Relaxed point defects in CdIn4As4Se (R3m)

Each is one defect in a periodic cell, named by the atoms that it adds and removes. Nearby atoms may have rearranged, and its site needn't be the most stable one. Unless it was free, the lattice is the bulk crystal's, which may come from another functional.

One interstitial Pd atom (As64Cd16In64PdSe16, charge +2), relaxed in r2SCAN+rVV10:
161
Lattice="-17.1973 0 0 -8.5987 -14.8933 0 -8.5987 4.9644 17.6174" pbc="T T T"
As -23.618 -11.132 2.536
As -17.258 -0.01 2.529
As -12.826 0.015 2.528
Pd -23.606 -13.669 2.601
As -15.047 -11.174 2.581
As -19.294 -11.138 2.551
As -10.758 -11.129 2.555
As -21.513 -7.471 2.579
As -12.915 -7.456 2.578
As -17.197 -7.447 2.579
As -8.621 -7.435 2.568
As -10.752 -3.753 2.569
As -19.335 -3.739 2.573
As -15.024 -3.745 2.554
As -6.443 -3.72 2.572
As -8.63 -0.005 2.579
As -4.297 0.017 2.572
In -25.924 -12.423 3.537
In -21.385 -12.354 3.534
In -17.185 -12.433 3.474
In -12.899 -12.408 3.468
In -19.356 -8.667 3.471
In -15.06 -8.697 3.463
In -10.766 -8.664 3.472
In -23.698 -8.635 3.51
In -21.513 -4.979 3.457
In -17.197 -4.974 3.467
In -12.89 -4.994 3.474
In -8.592 -4.962 3.456
In -15.129 -1.354 3.545
In -19.442 -1.31 3.54
In -10.73 -1.325 3.522
In -6.464 -1.254 3.459
As -25.808 -12.401 6.146
As -21.479 -12.398 6.149
As -17.194 -12.407 6.109
As -12.9 -12.403 6.105
As -23.646 -8.692 6.134
As -19.343 -8.685 6.108
As -15.048 -8.689 6.104
As -10.752 -8.682 6.109
As -21.494 -4.967 6.096
As -17.193 -4.97 6.105
As -12.897 -4.973 6.11
As -8.597 -4.962 6.098
As -10.754 -1.237 6.143
As -6.45 -1.235 6.097
As -15.047 -1.256 6.15
As -19.339 -1.236 6.152
In -25.811 -9.91 6.999
In -21.484 -9.913 7.001
In -17.195 -9.925 6.976
In -12.902 -9.923 6.978
In -23.65 -6.198 6.979
In -19.349 -6.206 6.975
In -15.047 -6.215 6.979
In -10.744 -6.204 6.98
In -21.515 -2.495 6.979
In -17.201 -2.512 7.01
In -12.891 -2.511 7.001
In -8.592 -2.491 6.98
In -15.047 1.244 6.958
In -10.731 1.248 7.001
In -6.449 1.242 6.975
In -19.37 1.252 7.006
As -25.796 -9.928 9.633
As -21.496 -9.925 9.635
As -17.199 -9.93 9.615
As -12.898 -9.931 9.616
As -23.645 -6.204 9.617
As -19.348 -6.206 9.615
As -15.048 -6.206 9.617
As -10.746 -6.206 9.618
As -21.5 -2.485 9.617
As -17.199 -2.486 9.641
As -12.897 -2.485 9.634
As -8.595 -2.484 9.618
As -19.349 1.238 9.638
As -15.045 1.241 9.605
As -10.745 1.239 9.634
As -6.45 1.239 9.614
In -27.948 -11.169 10.483
In -23.645 -11.176 10.481
In -19.344 -11.169 10.483
In -15.049 -11.172 10.47
In -25.793 -7.443 10.481
In -21.497 -7.442 10.484
In -17.198 -7.449 10.472
In -12.898 -7.448 10.471
In -23.647 -3.727 10.483
In -19.354 -3.729 10.483
In -15.047 -3.731 10.486
In -10.743 -3.726 10.481
In -21.503 -0.006 10.48
In -17.19 0.003 10.481
In -12.901 0.001 10.481
In -8.595 -0.005 10.481
As -27.944 -11.174 13.127
As -23.645 -11.175 13.128
As -19.346 -11.173 13.127
As -15.047 -11.177 13.115
As -25.788 -7.445 13.125
As -21.5 -7.445 13.128
As -17.198 -7.448 13.117
As -12.897 -7.45 13.116
As -23.644 -3.726 13.13
As -19.351 -3.726 13.127
As -15.047 -3.725 13.129
As -10.742 -3.724 13.126
As -21.497 -0.01 13.125
As -17.195 -0.001 13.128
As -12.899 -0.002 13.127
As -8.597 -0.01 13.126
In -27.941 -8.688 13.943
In -19.348 -8.689 13.949
In -15.047 -8.694 13.942
In -12.893 -4.968 13.947
In -21.496 2.474 13.949
In -8.596 2.474 13.949
In -23.645 -8.694 13.968
In -25.792 -4.966 13.967
In -21.496 -4.967 13.971
In -17.199 -4.968 13.953
In -23.645 -1.247 13.969
In -19.344 -1.244 13.963
In -15.046 -1.243 13.965
In -10.75 -1.244 13.966
In -17.195 2.479 13.966
In -12.896 2.479 13.965
Se -32.24 -8.696 16.567
Se -27.924 -8.68 16.564
Se -23.645 -8.693 16.593
Se -19.355 -8.686 16.57
Se -30.083 -4.955 16.569
Se -25.787 -4.963 16.589
Se -21.496 -4.967 16.592
Se -17.195 -4.962 16.575
Se -27.949 -1.243 16.591
Se -23.646 -1.248 16.591
Se -19.347 -1.245 16.586
Se -15.047 -1.24 16.586
Se -25.797 2.467 16.572
Se -21.492 2.472 16.572
Se -17.196 2.481 16.588
Se -12.898 2.48 16.587
Cd -30.063 -9.935 17.535
Cd -17.21 -9.943 17.539
Cd -15.035 -6.198 17.541
Cd -21.492 -9.936 17.587
Cd -27.945 -6.205 17.564
Cd -23.644 -6.211 17.6
Cd -19.338 -6.21 17.571
Cd -25.798 -2.482 17.599
Cd -21.495 -2.486 17.6
Cd -17.194 -2.483 17.588
Cd -12.904 -2.48 17.596
Cd -23.645 1.24 17.57
Cd -19.343 1.236 17.588
Cd -15.048 1.24 17.594
Cd -10.752 1.24 17.59
Cd -17.196 4.958 17.595

One interstitial Pd atom (As64Cd16In64PdSe16), relaxed in r2SCAN+rVV10:
161
Lattice="-17.1973 0 0 -8.5987 -14.8933 0 -8.5987 4.9644 17.6174" pbc="T T T"
Cd -15.046 -11.17 0.009
Cd -10.753 -11.17 0.008
Cd -21.498 -7.451 0.012
Cd -17.195 -7.452 0.015
Cd -12.899 -7.456 0.02
Cd -8.604 -7.451 0.011
Cd -19.347 -3.728 0.016
Cd -15.047 -3.73 0.013
Cd -10.752 -3.73 0.011
Cd -6.452 -3.729 0.015
Cd -17.2 -0.002 0.007
Cd -8.6 -0.002 0.007
Cd -4.301 -0.002 0.013
As -23.662 -11.16 2.587
As -19.336 -11.16 2.587
As -15.048 -11.166 2.6
As -10.755 -11.165 2.599
As -21.5 -7.447 2.602
As -17.197 -7.444 2.604
As -12.903 -7.441 2.61
As -8.607 -7.444 2.601
As -19.35 -3.725 2.606
As -15.051 -3.726 2.602
As -10.753 -3.729 2.599
As -6.452 -3.725 2.605
As -17.205 0.003 2.599
As -12.902 -0.035 2.582
As -8.598 0.001 2.598
As -4.303 0.001 2.604
In -21.497 -12.43 3.355
In -25.804 -12.41 3.459
In -17.194 -12.412 3.458
In -12.901 -12.411 3.46
In -23.653 -8.681 3.462
In -19.347 -8.682 3.463
In -15.049 -8.686 3.466
In -10.754 -8.686 3.464
In -21.499 -4.966 3.465
In -17.199 -4.964 3.466
In -12.902 -4.961 3.473
In -8.603 -4.964 3.464
In -19.351 -1.243 3.463
In -15.061 -1.247 3.459
In -10.741 -1.249 3.454
In -6.45 -1.243 3.463
As -21.507 -12.361 6.006
As -25.817 -12.388 6.111
As -17.185 -12.39 6.108
As -12.903 -12.408 6.11
As -23.657 -8.676 6.112
As -19.344 -8.675 6.111
As -15.049 -8.678 6.114
As -10.761 -8.676 6.112
As -21.501 -4.969 6.113
As -17.198 -4.963 6.112
As -8.606 -4.964 6.111
As -12.903 -4.944 6.119
As -19.355 -1.241 6.112
As -15.06 -1.246 6.105
As -10.743 -1.248 6.098
As -6.45 -1.242 6.112
In -15.093 1.235 6.941
In -10.708 1.231 6.933
In -25.806 -9.91 6.977
In -21.5 -9.915 6.952
In -17.199 -9.914 6.978
In -12.904 -9.926 6.973
In -23.655 -6.2 6.973
In -19.344 -6.201 6.973
In -15.045 -6.197 6.973
In -10.758 -6.195 6.973
In -21.5 -2.489 6.973
In -17.205 -2.485 6.966
In -12.901 -2.456 6.982
In -8.598 -2.486 6.965
In -19.354 1.24 6.971
In -6.449 1.239 6.971
Pd -12.891 1.777 8.469
As -21.496 -9.966 9.618
As -25.801 -9.93 9.624
As -17.195 -9.931 9.624
As -12.9 -9.932 9.623
As -23.643 -6.227 9.621
As -19.349 -6.225 9.62
As -15.05 -6.215 9.621
As -10.75 -6.214 9.622
As -21.495 -2.494 9.624
As -17.199 -2.522 9.614
As -12.902 -2.505 9.628
As -8.592 -2.524 9.615
As -19.352 1.239 9.62
As -6.435 1.239 9.621
As -15.122 1.226 9.682
As -10.667 1.215 9.678
In -27.948 -11.173 10.487
In -23.666 -11.181 10.507
In -19.327 -11.191 10.506
In -15.048 -11.173 10.487
In -25.799 -7.453 10.483
In -21.494 -7.48 10.48
In -17.196 -7.456 10.484
In -12.899 -7.451 10.484
In -23.634 -3.751 10.487
In -19.353 -3.75 10.486
In -15.046 -3.743 10.492
In -10.75 -3.74 10.49
In -17.253 -0.064 10.509
In -12.891 -0.05 10.528
In -8.528 -0.068 10.513
In -21.491 -0.014 10.49
As -27.946 -11.178 13.137
As -15.048 -11.179 13.137
As -25.794 -7.455 13.134
As -21.497 -7.462 13.134
As -17.199 -7.456 13.134
As -12.898 -7.453 13.134
As -23.642 -3.734 13.137
As -19.349 -3.734 13.135
As -15.049 -3.73 13.14
As -10.745 -3.73 13.139
As -21.496 -0.013 13.14
As -23.646 -11.17 13.156
As -19.347 -11.173 13.154
As -17.202 -0.011 13.155
As -12.896 -0.003 13.163
As -8.59 -0.013 13.157
In -27.944 -8.694 13.978
In -23.645 -8.692 13.992
In -19.347 -8.693 13.989
In -15.048 -8.695 13.977
In -25.792 -4.974 13.979
In -21.495 -4.982 13.978
In -17.199 -4.975 13.977
In -12.896 -4.971 13.978
In -23.637 -1.258 13.997
In -19.351 -1.257 13.993
In -15.047 -1.251 13.991
In -10.746 -1.251 13.993
In -21.496 2.471 13.98
In -17.197 2.476 13.989
In -12.898 2.48 13.996
In -8.597 2.474 13.99
Se -32.249 -8.689 16.597
Se -27.946 -8.689 16.597
Se -23.647 -8.685 16.61
Se -19.35 -8.686 16.608
Se -30.097 -4.965 16.597
Se -25.791 -4.964 16.598
Se -21.498 -4.965 16.597
Se -17.206 -4.963 16.595
Se -27.944 -1.246 16.612
Se -23.643 -1.247 16.614
Se -19.354 -1.247 16.61
Se -15.051 -1.246 16.61
Se -25.795 2.478 16.609
Se -21.499 2.474 16.598
Se -17.201 2.478 16.608
Se -12.9 2.479 16.614
Cd -27.943 -6.205 17.612
Cd -15.055 -6.204 17.612
Cd -21.499 4.957 17.609

One interstitial Pd atom (As64Cd16In64PdSe16, charge +1, atomic moments summing to 0.7 μB), loosely relaxed in r2SCAN+rVV10:
161
Lattice="-17.1973 0 0 -8.5987 -14.8933 0 -8.5987 4.9644 17.6174" pbc="T T T"
Cd -15.049 -11.173 -0.001
Cd -12.897 -7.448 -0.001
Cd -6.45 -3.724 -0.001
As -12.821 -0.012 2.549
Pd -23.604 -13.654 2.608
As -15.048 -11.17 2.594
As -23.637 -11.098 2.555
As -19.306 -11.141 2.569
As -10.766 -11.142 2.574
As -21.504 -7.454 2.592
As -12.908 -7.452 2.593
As -17.196 -7.443 2.592
As -8.616 -7.433 2.587
As -15.035 -3.75 2.572
As -19.339 -3.728 2.59
As -10.75 -3.739 2.588
As -6.446 -3.721 2.592
As -17.261 -0.021 2.552
As -8.613 0.001 2.592
As -4.3 0.011 2.589
In -25.892 -12.397 3.52
In -17.188 -12.42 3.472
In -12.904 -12.41 3.469
In -21.405 -12.346 3.517
In -19.349 -8.666 3.471
In -15.054 -8.689 3.464
In -10.758 -8.67 3.47
In -23.677 -8.616 3.516
In -21.504 -4.965 3.46
In -17.201 -4.967 3.469
In -12.889 -4.982 3.471
In -8.596 -4.958 3.46
In -19.415 -1.283 3.531
In -15.086 -1.336 3.523
In -10.709 -1.299 3.521
In -6.455 -1.247 3.462
As -25.809 -12.4 6.141
As -21.481 -12.394 6.142
As -17.195 -12.406 6.111
As -12.901 -12.406 6.11
As -23.646 -8.686 6.143
As -19.344 -8.683 6.111
As -15.048 -8.686 6.108
As -10.752 -8.684 6.112
As -21.496 -4.965 6.102
As -17.195 -4.966 6.11
As -12.897 -4.969 6.112
As -8.598 -4.962 6.104
As -15.047 -1.255 6.143
As -10.75 -1.237 6.146
As -6.45 -1.236 6.103
As -19.343 -1.238 6.151
In -15.046 1.246 6.947
In -25.808 -9.913 6.996
In -21.485 -9.912 7
In -17.196 -9.923 6.976
In -12.901 -9.924 6.977
In -23.648 -6.193 6.98
In -19.349 -6.202 6.975
In -15.048 -6.208 6.977
In -10.745 -6.203 6.977
In -21.51 -2.489 6.977
In -17.199 -2.5 7.001
In -12.893 -2.5 6.996
In -8.59 -2.487 6.98
In -6.45 1.242 6.975
In -19.364 1.251 6.998
In -10.735 1.251 6.994
As -25.796 -9.928 9.634
As -21.496 -9.924 9.638
As -17.197 -9.929 9.619
As -12.898 -9.929 9.62
As -23.646 -6.203 9.622
As -19.348 -6.204 9.617
As -15.047 -6.207 9.62
As -10.745 -6.205 9.62
As -21.499 -2.484 9.618
As -17.197 -2.483 9.637
As -12.897 -2.484 9.635
As -8.596 -2.484 9.622
As -19.349 1.241 9.635
As -15.047 1.242 9.6
As -10.746 1.241 9.633
As -6.449 1.238 9.617
In -27.949 -11.168 10.487
In -23.646 -11.175 10.484
In -19.344 -11.168 10.488
In -15.048 -11.172 10.477
In -25.794 -7.443 10.486
In -21.497 -7.44 10.489
In -17.2 -7.446 10.478
In -12.896 -7.446 10.479
In -23.646 -3.724 10.485
In -19.352 -3.724 10.484
In -15.047 -3.728 10.489
In -10.745 -3.725 10.486
In -21.501 -0.005 10.483
In -17.191 0.005 10.483
In -12.903 0.004 10.483
In -8.596 -0.003 10.485
As -27.944 -11.173 13.134
As -23.645 -11.173 13.133
As -19.347 -11.173 13.134
As -15.048 -11.175 13.123
As -25.791 -7.445 13.132
As -21.5 -7.445 13.134
As -17.198 -7.448 13.125
As -12.898 -7.448 13.125
As -23.646 -3.726 13.132
As -19.351 -3.724 13.13
As -15.048 -3.723 13.135
As -10.744 -3.724 13.132
As -21.498 -0.009 13.129
As -17.195 -0.001 13.132
As -12.898 -0.001 13.132
As -8.598 -0.007 13.131
In -27.943 -8.687 13.961
In -23.646 -8.691 13.976
In -19.348 -8.688 13.964
In -15.048 -8.691 13.96
In -25.793 -4.965 13.977
In -21.498 -4.964 13.978
In -17.2 -4.965 13.964
In -12.895 -4.965 13.963
In -23.647 -1.246 13.976
In -19.345 -1.242 13.973
In -15.047 -1.241 13.976
In -10.75 -1.242 13.976
In -21.497 2.475 13.96
In -17.196 2.481 13.976
In -12.897 2.48 13.977
In -8.598 2.476 13.964
Se -32.243 -8.693 16.582
Se -27.933 -8.683 16.58
Se -23.646 -8.69 16.6
Se -19.355 -8.685 16.583
Se -30.092 -4.957 16.583
Se -25.794 -4.963 16.598
Se -21.5 -4.964 16.599
Se -17.204 -4.96 16.584
Se -27.95 -1.242 16.599
Se -23.647 -1.247 16.597
Se -19.347 -1.242 16.595
Se -15.049 -1.239 16.597
Se -25.798 2.47 16.584
Se -21.495 2.469 16.58
Se -17.197 2.482 16.598
Se -12.899 2.481 16.598
Cd -27.951 -6.206 17.588
Cd -19.346 -6.209 17.596
Cd -15.047 -6.199 17.572
Cd -25.8 -2.483 17.616
Cd -17.197 -2.483 17.61
Cd -12.904 -2.482 17.614
Cd -23.647 1.238 17.594
Cd -19.344 1.238 17.611
Cd -10.752 1.239 17.611
Cd -21.477 4.951 17.568
Cd -17.198 4.961 17.612
Cd -12.897 4.961 17.61
Cd -8.613 4.953 17.573
